Relaxed surfaces of NbBe3 (R-3m)

Miller indices refer to the conventional cell with roughly a = 4.6 Å, c = 21.1 Å. A slab's termination, or an adsorbate's site, needn't be the most stable one. Unless it was free, the lattice is the bulk crystal's, which may come from another functional.

A (0001) slab (18 Be and 6 Nb atoms), relaxed in r2SCAN with the first 11 atoms held:
24
Lattice="4.5618 0 0 -2.2809 3.9506 0 0 0 27.0948" pbc="T T F"
Be 2.281 0.022 10.976
Be 1.16 1.964 10.976
Be 3.402 1.964 10.976
Nb 0 0 12.683
Be 2.281 1.317 12.705
Be 0 2.634 12.661
Be -1.121 1.986 14.39
Be 1.121 1.986 14.39
Be 0 3.929 14.39
Nb 0 0 15.622
Be 2.281 1.317 16.183
Be 0 1.33 7.469
Be -1.129 3.286 7.469
Be 1.129 3.286 7.469
Nb 2.281 1.317 8.602
Be 0 2.634 9.208
Nb 0 0 9.677
Nb 0 2.634 16.741
Be 1.128 0.651 18.017
Be 3.434 0.651 18.017
Be 2.281 2.648 18.017
Nb 0 2.634 19.516
Be 0 0 19.805
Be 2.281 1.317 19.782

A (01-12) slab (27 Be and 9 Nb atoms), relaxed in r2SCAN:
36
Lattice="4.5618 0 0 0 7.4793 0 0 0 24.6909" pbc="T T F"
Be 1.152 0.709 7.531
Be 3.409 0.709 7.531
Be 0 6.348 7.507
Nb 2.281 3.4 7.629
Be 0 4.429 8.161
Be 0 2.329 8.6
Nb 2.281 6.002 8.69
Be 0 0.161 9.302
Nb 2.281 1.399 9.615
Be 1.177 3.767 9.9
Be 3.385 3.767 9.9
Be 0 5.589 9.937
Be 1.136 6.996 11.104
Be 3.426 6.996 11.104
Be 2.281 5.167 11.166
Nb 0 1.919 11.308
Be 2.281 3.085 11.725
Be 2.281 0.957 12.345
Nb 0 4.697 12.345
Be 2.281 6.309 12.966
Nb 0 7.475 13.383
Be 2.281 4.228 13.525
Be 1.136 2.398 13.587
Be 3.426 2.398 13.587
Be 0 3.805 14.754
Be 1.177 5.627 14.791
Be 3.385 5.627 14.791
Nb 2.281 0.516 15.075
Be 0 1.753 15.389
Nb 2.281 3.392 16.001
Be 0 7.065 16.091
Be 0 4.965 16.53
Nb 2.281 5.994 17.062
Be 1.152 1.206 17.16
Be 3.409 1.206 17.16
Be 0 3.046 17.184

A (20-25) slab (54 Be and 18 Nb atoms), relaxed in r2SCAN with the first 27 atoms held:
72
Lattice="4.5618 0 0 -2.2809 15.4716 0 0 0 24.9681" pbc="T T F"
Nb 0 5.917 10.428
Be 2.281 9.117 10.378
Nb 2.281 1.681 10.965
Nb 2.281 12.917 11.502
Be 0 9.717 11.552
Be 0 0.127 11.672
Be -1.121 7.877 11.702
Be 1.121 7.877 11.702
Be 2.281 5.969 11.859
Be 1.121 4.062 12.016
Be 3.44 4.062 12.016
Be 0 11.812 12.046
Be 0 2.222 12.166
Nb 0 14.494 12.216
Nb 2.281 10.258 12.752
Be 2.281 2.822 13.339
Nb 0 6.022 13.289
Be 1.16 0.982 13.489
Be 3.402 0.982 13.489
Be 0 8.703 13.459
Be 2.281 14.546 13.646
Be 2.281 4.917 13.833
Be -1.121 12.639 13.803
Be 1.121 12.639 13.803
Nb 2.281 7.598 14.003
Be 0 10.799 13.953
Nb 0 3.363 14.54
Nb 2.281 15.368 7.651
Nb 0 11.243 7.943
Be 2.281 8.178 8.096
Be 0 13.973 8.103
Be 1.151 6.342 8.258
Be 3.411 6.342 8.258
Be 1.12 2.369 8.448
Be 3.442 2.369 8.448
Be 0 4.352 8.432
Be 2.281 10.216 8.516
Be 2.281 0.585 8.607
Nb 2.281 12.792 8.708
Nb 0 8.63 9.206
Nb 2.281 4.363 9.636
Be 0 1.133 9.792
Be 2.281 7.048 9.93
Be -1.165 14.783 9.923
Be 1.165 14.783 9.923
Be 0 12.838 10.059
Be 0 3.23 10.248
Be -1.133 10.967 10.228
Be 1.133 10.967 10.228
Be 2.281 11.377 15.105
Nb 0 14.586 15.102
Be 2.281 1.831 15.227
Be -1.151 9.537 15.257
Be 1.151 9.537 15.257
Be 0 7.698 15.375
Be 1.136 5.807 15.541
Be 3.426 5.807 15.541
Be 2.281 13.44 15.573
Be 2.281 3.966 15.785
Nb 0 0.62 15.87
Nb 0 11.894 16.294
Be 0 4.511 16.758
Be 1.116 2.56 16.876
Be 3.446 2.56 16.876
Nb 2.281 7.754 16.895
Be 2.281 10.281 16.968
Be 2.281 0.691 17.066
Be 0 6.691 17.203
Be -1.153 14.141 17.253
Be 1.153 14.141 17.253
Be 2.281 12.308 17.408
Nb 0 9.289 17.507

A (11-26) slab (54 Be and 18 Nb atoms), relaxed in r2SCAN with the first 26 atoms held:
72
Lattice="7.9012 0 0 2.6337 8.3555 0 0 0 25.6201" pbc="T T F"
Be 2.656 3.189 10.586
Nb 2.634 8.327 11.212
Be 5.267 0.442 11.518
Be 4.598 2.577 11.526
Be 3.951 4.638 11.53
Nb 6.584 4.62 11.518
Be 9.218 4.602 11.507
Be 4.62 6.683 11.479
Be 8.571 6.662 11.511
Be 8.549 2.556 11.558
Nb 2.634 0.912 11.825
Be 6.606 1.944 12.497
Be 2.612 6.05 12.451
Nb 6.584 7.082 13.123
Be 0.647 1.332 13.437
Nb 2.634 3.374 13.429
Be 5.267 3.356 13.418
Be 7.901 3.392 13.441
Be 4.62 5.417 13.422
Be 8.571 5.438 13.39
Be 3.951 7.552 13.429
Be 4.598 1.311 13.469
Nb 9.218 8.022 13.736
Be 2.656 0.699 14.408
Be 6.562 4.805 14.362
Nb 2.634 5.836 15.034
Nb 7.95 2.502 7.435
Be 9.291 6.969 7.715
Be 2.011 0.713 7.76
Be 5.922 0.716 7.793
Be 5.276 2.854 7.81
Be 4.71 4.983 7.771
Be 8.532 5.015 7.846
Be 3.958 6.95 7.76
Nb 6.606 7.039 7.886
Nb 2.557 3.437 7.971
Be 7.921 0.122 8.614
Be 6.625 4.437 8.659
Nb 3.937 1.254 9.279
Be 1.324 1.688 9.599
Be 4.589 3.787 9.645
Be 8.556 3.795 9.629
Nb 2.643 5.822 9.625
Be 5.252 5.823 9.608
Be 4.641 7.876 9.616
Be 8.568 7.892 9.587
Be 7.938 5.848 9.673
Nb 6.612 2.137 9.846
Be 6.569 7.292 10.52
Be 0.659 0.078 15.337
Be 4.599 0.112 15.319
Be 1.364 2.13 15.335
Nb 6.583 2.149 15.318
Be 4.629 4.189 15.31
Be 8.573 4.195 15.344
Be 7.928 6.31 15.345
Be 3.902 2.159 15.39
Nb 5.296 6.745 15.602
Be 9.216 7.837 16.326
Be 2.613 3.577 16.35
Nb 6.614 4.717 16.964
Be 5.187 0.997 17.136
Be 7.952 0.994 17.135
Nb 2.602 0.838 17.162
Be 4.605 3.016 17.248
Be 8.548 2.997 17.17
Be 3.975 5.155 17.15
Be 3.332 7.282 17.169
Be 7.225 7.274 17.229
Nb 9.196 5.5 17.53
Be 6.603 2.464 17.867
Be 5.265 6.785 18.006

A (12-38) slab (72 Be and 24 Nb atoms), relaxed in r2SCAN:
96
Lattice="8.7607 0 0 4.01 11.095 0 0 0 26.0781" pbc="T T F"
Be 3.991 7.843 7.636
Be 9.397 9.609 8.219
Be 11.548 9.575 8.153
Be 7.729 8.428 8.392
Nb 5.756 9.966 8.383
Nb 10.403 7.244 8.617
Be 5.917 7.316 8.595
Nb 6.417 4.59 8.679
Be 6.398 0.354 8.802
Be 4.067 6.021 8.776
Be 2.301 4.684 8.965
Be 8.964 4.863 9.056
Be 5.314 2.25 9.384
Be 3.074 2.316 9.375
Nb 8.035 2.565 9.542
Be 7.813 6.595 9.584
Be 1.461 1.034 9.689
Nb 7.939 10.932 9.836
Be 12.387 10.93 9.752
Be 4.14 4.118 9.978
Nb 4.021 8.333 9.957
Be 10.526 9.644 10.056
Be 8.777 8.396 10.246
Be 6.618 8.475 10.283
Be 2.986 5.958 10.651
Be 9.585 6.02 10.712
Be 7.825 4.766 10.874
Nb 5.64 6.128 10.892
Be 5.469 10.301 10.896
Be 6.012 3.511 11.049
Nb 1.596 3.504 11.115
Nb 6.365 0.881 11.22
Be 4.141 2.259 11.3
Be 10.566 7.817 11.291
Be 8.991 1.084 11.519
Be 2.386 1.053 11.567
Be 9.384 9.636 11.944
Be 7.243 9.634 11.999
Be 7.856 2.88 12.146
Be 5.461 8.432 12.182
Nb 12.039 9.858 12.231
Be 3.646 7.179 12.396
Nb 8.004 7.188 12.42
Be 4.174 0.401 12.589
Nb 3.979 4.524 12.583
Be 10.573 5.912 12.62
Be 6.639 4.728 12.838
Be 8.78 4.741 12.806
Be 3.016 2.219 13.24
Be 0.875 2.206 13.272
Be 7.842 1.036 13.458
Nb 5.676 2.424 13.495
Be 5.481 6.546 13.489
Nb 5.661 10.855 13.658
Be 10.019 10.864 13.682
Nb 10.386 8.185 13.847
Be 1.799 4.068 13.932
Be 8.204 9.611 13.896
Be 4.28 8.406 14.134
Be 6.422 8.408 14.079
Be 7.269 5.894 14.511
Be 9.425 5.864 14.559
Be 5.514 4.688 14.778
Be 11.859 10.225 14.787
Nb 3.29 6.067 14.858
Be 3.642 3.437 15.029
Nb 8.059 3.443 14.963
Nb 4.014 0.819 15.187
Be 1.83 2.181 15.204
Be 8.195 7.741 15.182
Be 8.83 0.927 15.366
Be 6.669 0.989 15.427
Be 4.888 9.646 15.832
Be 7.047 9.568 15.795
Be 3.139 8.399 16.022
Be 5.514 2.83 16.1
Nb 9.644 9.709 16.121
Nb 5.726 7.111 16.242
Be 10.039 7.113 16.326
Be 8.194 5.914 16.389
Be 1.841 0.352 16.494
Nb 1.62 4.383 16.536
Be 6.58 4.631 16.703
Be 4.34 4.697 16.695
Be 9.451 2.084 17.022
Be 7.354 2.263 17.113
Be 5.588 0.926 17.302
Be 3.256 6.593 17.276
Nb 3.238 2.357 17.399
Be 7.748 10.726 17.483
Nb 12.023 10.798 17.461
Nb 7.909 8.076 17.695
Be 5.936 9.614 17.686
Be 4.267 8.434 17.859
Be 10.878 8.467 17.925
Be 9.674 10.199 18.442

A (12-38) slab (72 Be and 24 Nb atoms), relaxed in r2SCAN:
96
Lattice="8.7607 0 0 4.01 11.095 0 0 0 24.8019" pbc="T T F"
Be 3.032 5.942 7.578
Be 5.198 5.926 7.558
Be 10.107 4.782 7.758
Nb 8.117 6.334 7.758
Nb 8.775 0.875 8.041
Nb 3.961 3.599 8.039
Be 8.311 3.65 7.992
Be 7.698 10.427 7.995
Be 6.473 2.388 8.195
Be 3.983 7.796 8.169
Be 2.599 1.087 8.397
Be 4.683 1.162 8.393
Be 9.537 9.658 8.817
Be 11.694 9.664 8.752
Be 1.472 2.888 8.906
Be 7.817 8.52 9.018
Nb 5.525 9.872 8.95
Be 5.994 7.24 9.134
Nb 10.325 7.226 9.194
Be 6.53 0.429 9.341
Nb 6.397 4.654 9.274
Be 4.13 5.964 9.439
Be 2.369 4.757 9.609
Be 8.983 4.837 9.647
Be 5.367 2.306 10.032
Be 3.22 2.277 10.07
Be 1.434 1.053 10.224
Nb 8.033 2.463 10.226
Be 7.83 6.643 10.26
Be 12.385 10.927 10.439
Nb 8.014 10.911 10.49
Be 4.172 4.136 10.64
Nb 3.967 8.277 10.621
Be 10.532 9.674 10.696
Be 6.613 8.497 10.908
Be 8.779 8.464 10.916
Be 2.985 5.95 11.324
Be 9.606 5.975 11.374
Be 7.838 4.762 11.529
Be 5.476 10.297 11.546
Nb 5.646 6.176 11.592
Be 6.024 3.52 11.744
Nb 1.625 3.508 11.773
Nb 6.378 0.859 11.917
Be 4.191 2.255 11.985
Be 10.545 7.818 11.974
Be 2.411 1.067 12.139
Be 9.019 1.059 12.201
Be 9.396 9.64 12.601
Be 7.244 9.632 12.663
Be 7.871 2.881 12.828
Be 5.464 8.443 12.816
Nb 12.038 9.84 12.885
Nb 8.029 7.191 13.029
Be 3.63 7.179 13.057
Nb 4.009 4.522 13.21
Be 4.179 0.402 13.256
Be 10.577 5.937 13.272
Be 8.81 4.723 13.428
Be 6.669 4.748 13.478
Be 0.876 2.235 13.886
Be 3.041 2.201 13.894
Be 7.883 1.025 14.106
Nb 5.687 2.422 14.181
Be 5.483 6.562 14.162
Nb 5.651 10.883 14.312
Be 10.041 10.867 14.363
Be 1.824 4.055 14.542
Nb 10.383 8.236 14.576
Be 8.221 9.646 14.578
Be 6.435 8.421 14.732
Be 4.288 8.392 14.77
Be 7.285 5.941 15.193
Be 9.433 5.861 15.155
Be 5.524 4.735 15.363
Nb 3.258 6.045 15.528
Be 11.886 10.27 15.461
Nb 8.09 3.472 15.608
Be 3.66 3.458 15.668
Be 1.838 2.179 15.784
Nb 4.13 0.826 15.852
Be 8.183 7.81 15.896
Be 6.722 1.034 16.05
Be 8.878 1.041 15.985
Be 4.972 9.537 16.409
Be 7.056 9.612 16.405
Be 5.672 2.903 16.632
Be 3.181 8.31 16.607
Be 1.956 0.271 16.807
Be 10.104 7.048 16.81
Nb 5.694 7.099 16.763
Nb 9.64 9.823 16.76
Nb 10.298 4.365 17.044
Be 8.308 5.917 17.044
Be 4.457 4.773 17.244
Be 6.623 4.757 17.224

A (21-37) slab (72 Be and 24 Nb atoms), relaxed in r2SCAN with the first 37 atoms held:
96
Lattice="9.8772 0 0 -2.5033 9.5548 0 0 0 25.9392" pbc="T T F"
Be 4.58 5.177 10.849
Be 5.953 3.564 11.231
Be -0.228 8.371 11.208
Nb 7.795 1.607 11.277
Nb 3.16 3.006 11.304
Nb 8.403 4.404 11.332
Be 0.367 2.448 11.378
Be 4.045 7.196 11.4
Be 1.74 0.835 11.759
Be 3.829 0.294 11.865
Be 3.489 9.286 11.973
Be 5.652 8.724 12.08
Be -2.137 8.183 12.186
Be 5.435 1.822 12.545
Nb 1.078 4.613 12.614
Nb 6.321 6.012 12.641
Be -0.764 6.57 12.567
Be -0.168 0.647 12.737
Be 3.527 5.454 12.715
Nb 1.686 7.41 12.668
Be 4.901 3.841 13.096
Be 6.989 3.3 13.202
Be 9.152 2.737 13.309
Be 1.438 2.175 13.417
Be 3.527 1.634 13.523
Be 4.9 0.021 13.904
Be 8.596 4.828 13.882
Nb 7.35 0.862 14.005
Nb 4.238 7.619 13.95
Nb -0.396 9.018 13.978
Be 2.992 3.653 14.074
Be 6.688 8.46 14.051
Be 8.061 6.847 14.433
Be 0.272 6.306 14.539
Be 2.435 5.743 14.646
Be 4.598 5.181 14.753
Be 6.687 4.64 14.859
Be 2.124 7.639 7.629
Be 4.027 0.198 8.14
Be 3.676 9.071 8.173
Be 5.763 8.595 8.314
Nb -1.04 5.252 8.642
Nb -0.441 7.789 8.634
Nb 4.183 6.56 8.741
Be 7.032 7.046 8.669
Be 7.693 1.058 8.844
Be 3.427 2.279 8.758
Be 1.485 5.961 8.788
Be 4.929 3.844 9.212
Be 2.886 4.358 9.157
Be 7.103 3.224 9.438
Be -0.662 2.647 9.516
Be 1.435 2.139 9.58
Be 6.482 5.325 9.842
Be 2.771 0.527 9.858
Nb 5.313 1.385 9.908
Nb 2.084 8.162 9.965
Nb -2.477 9.553 9.989
Be 0.899 4.203 10.06
Be 4.596 8.952 10.092
Be 5.956 7.345 10.45
Be 0.316 6.277 10.633
Be 8.064 6.834 10.551
Be 2.507 5.709 10.759
Be 8.044 3.024 15.229
Be 1.869 7.844 15.217
Nb 5.265 2.485 15.301
Nb 0.657 3.887 15.338
Nb -0.02 1.082 15.358
Be 2.446 1.934 15.387
Be 6.164 6.692 15.41
Be 3.815 0.327 15.71
Be 3.382 9.334 15.857
Be 5.571 8.764 15.979
Be 7.716 8.2 16.053
Be -0.079 7.629 16.163
Be 1.336 6.073 16.501
Be 7.485 1.312 16.566
Nb 8.387 5.478 16.636
Nb 3.229 4.079 16.742
Be 5.653 5.03 16.728
Nb 3.826 6.861 16.657
Be 1.915 0.116 16.769
Be 9.06 2.871 17.142
Be 6.897 3.338 17.079
Be 1.335 2.282 17.225
Be 3.428 1.57 17.352
Be 5.514 1.227 17.495
Be 0.768 4.388 17.79
Nb 1.687 8.511 17.777
Be 4.36 9.058 17.799
Nb 6.33 7.23 17.946
Be -1.167 7.93 17.931
Nb 9.422 0.205 17.96
Be 0.176 6.429 18.281
Be 2.273 5.954 18.367

A (01-18) slab (45 Be and 15 Nb atoms), relaxed in r2SCAN with the first 21 atoms held:
60
Lattice="4.5618 0 0 0 12.6487 0 0 0 25.7535" pbc="T T F"
Be 0 1.156 11.039
Be 2.281 10.696 11.081
Be 2.281 0.083 11.804
Be 0 3.191 11.763
Be 1.121 9.023 12.192
Be 3.44 9.023 12.192
Nb 2.281 6.706 12.254
Be 0 5.298 12.515
Nb 0 11.623 12.515
Be 1.121 1.573 12.838
Be 3.44 1.573 12.838
Nb 2.281 3.891 12.776
Be 2.281 10.514 13.226
Be 0 7.406 13.267
Be 2.281 12.549 13.949
Be 0 9.441 13.991
Nb 0 3.415 14.44
Be 1.16 5.733 14.379
Be 3.402 5.733 14.379
Be 2.281 2.008 14.701
Nb 2.281 8.332 14.701
Be 0 9.807 7.581
Nb 2.281 0.612 7.866
Be 1.135 2.972 7.914
Be 3.427 2.972 7.914
Be 0 11.888 8.185
Nb 0 5.547 8.342
Nb 2.281 10.548 8.426
Be 1.139 8.145 8.463
Be 3.423 8.145 8.463
Be 0 1.319 8.865
Be 2.281 4.415 8.873
Be 2.281 6.467 9.481
Be 0 3.353 9.63
Be 1.178 12.336 9.989
Be 3.384 12.336 9.989
Nb 0 10.02 10.053
Nb 2.281 2.194 10.288
Be 2.281 8.591 10.324
Be 1.15 4.857 10.646
Be 3.412 4.857 10.646
Nb 0 7.186 10.575
Nb 0 0.594 14.965
Be 1.175 10.916 15.044
Be 3.387 10.916 15.044
Be 0 7.255 15.393
Be 2.281 4.121 15.465
Be 2.281 6.123 16.229
Be 0 9.31 16.161
Be 1.151 2.466 16.523
Be 3.411 2.466 16.523
Nb 2.281 0.042 16.62
Nb 0 5.105 16.783
Be 0 11.414 16.838
Be 1.129 7.669 17.103
Be 3.432 7.669 17.103
Nb 2.281 10.019 17.176
Be 0 0.894 17.44
Be 2.281 4.02 17.598
Be 0 3.072 18.144

A (10-11) slab (27 Be and 9 Nb atoms), relaxed in r2SCAN with the first 12 atoms held:
36
Lattice="4.5618 0 0 -2.2809 7.1231 0 0 0 25.6726" pbc="T T F"
Be 2.281 0.222 11.273
Be 1.16 2.041 11.589
Be 3.402 2.041 11.589
Be 0 3.927 11.916
Be -1.16 5.812 12.242
Be 1.16 5.812 12.242
Be 0 0.508 12.559
Nb 2.281 3.618 13.314
Be 0 2.412 13.563
Nb 2.281 0.73 13.857
Be 2.281 6.171 14.151
Nb 0 4.965 14.4
Be 2.281 6.706 7.609
Be 1.149 1.402 7.844
Be 3.413 1.402 7.844
Be 2.281 3.21 8.178
Be -1.155 5.08 8.473
Be 1.155 5.08 8.473
Be 0 6.88 8.575
Nb 0 2.945 9.373
Be 2.281 1.655 9.681
Nb 0 0.022 9.99
Be 0 5.471 10.258
Nb 2.281 4.214 10.543
Be 0 0.965 15.107
Be 1.112 2.778 15.487
Be 3.45 2.778 15.487
Be 2.281 4.674 15.817
Be -1.145 6.553 16.109
Be 1.145 6.553 16.109
Be 2.281 1.247 16.396
Nb 0 4.398 17.197
Be 2.281 3.109 17.471
Nb 0 1.403 17.605
Be 0 6.938 17.942
Nb 2.281 5.729 18.224

A (11-20) slab (45 Be and 15 Nb atoms), relaxed in r2SCAN:
60
Lattice="7.4793 0 0 -2.7823 7.3951 0 0 0 26.1462" pbc="T T F"
Be 0.948 2.498 7.575
Be 3.749 4.897 7.575
Be 6.989 1.238 8.547
Nb 3.317 2.636 8.512
Nb 1.38 4.759 8.512
Be -2.292 6.157 8.547
Be 1.622 0.643 8.572
Nb -1.391 3.698 8.625
Be 3.075 6.752 8.572
Be 3.74 0 8.66
Be 5.207 1.247 9.69
Be 0.903 2.471 9.686
Be 3.794 4.924 9.686
Be -0.51 6.148 9.69
Nb 0 0 10.773
Nb 2.766 1.065 10.778
Be -0.906 2.455 10.822
Be 4.508 3.079 10.783
Be 2.349 3.698 10.785
Be 0.189 4.316 10.783
Be 5.603 4.94 10.822
Nb 1.931 6.33 10.778
Be 5.181 1.243 11.927
Be -0.484 6.152 11.927
Be 0.908 2.44 11.963
Be 3.789 4.955 11.963
Be 3.74 0 13.073
Be 1.595 0.618 13.073
Be 7.004 1.213 13.073
Nb 3.34 2.654 13.073
Nb -1.391 3.698 13.073
Nb 1.357 4.741 13.073
Be -2.307 6.182 13.073
Be 3.103 6.777 13.073
Be 5.181 1.243 14.219
Be 0.908 2.44 14.183
Be 3.789 4.955 14.183
Be -0.484 6.152 14.219
Be -0.906 2.455 15.324
Be 5.603 4.94 15.324
Nb 0 0 15.374
Nb 2.766 1.065 15.368
Be 4.508 3.079 15.363
Be 2.349 3.698 15.361
Be 0.189 4.316 15.363
Nb 1.931 6.33 15.368
Be 5.207 1.247 16.456
Be 0.903 2.471 16.46
Be 3.794 4.924 16.46
Be -0.51 6.148 16.456
Be 3.74 0 17.487
Nb -1.391 3.698 17.521
Be 1.622 0.643 17.574
Be 6.989 1.238 17.599
Nb 3.317 2.636 17.634
Nb 1.38 4.759 17.634
Be -2.292 6.157 17.599
Be 3.075 6.752 17.574
Be 0.948 2.498 18.571
Be 3.749 4.897 18.571
